Relaxed crystal structures

MgGeO3 (P21/c), relaxed in r2SCAN:
{"group": "P2_1/c", "cell": {"a": 9.712, "b": 8.945, "c": 5.34, "beta": 103.81}, "sites": [["Mg", "4e", 0.2424, 0.0106, 0.4473], ["Mg", "4e", 0.247, 0.6562, 0.4552], ["Ge", "4e", 0.056, 0.1602, 0.8324], ["Ge", "4e", 0.4583, 0.1559, 0.2538], ["O", "4e", 0.1121, 0.1781, 0.1789], ["O", "4e", 0.1287, 0.6626, 0.7381], ["O", "4e", 0.1383, 0.0114, 0.7301], ["O", "4e", 0.3581, 0.6607, 0.1721], ["O", "4e", 0.3727, 0.5122, 0.6942], ["O", "4e", 0.3859, 0.206, 0.5214]]}
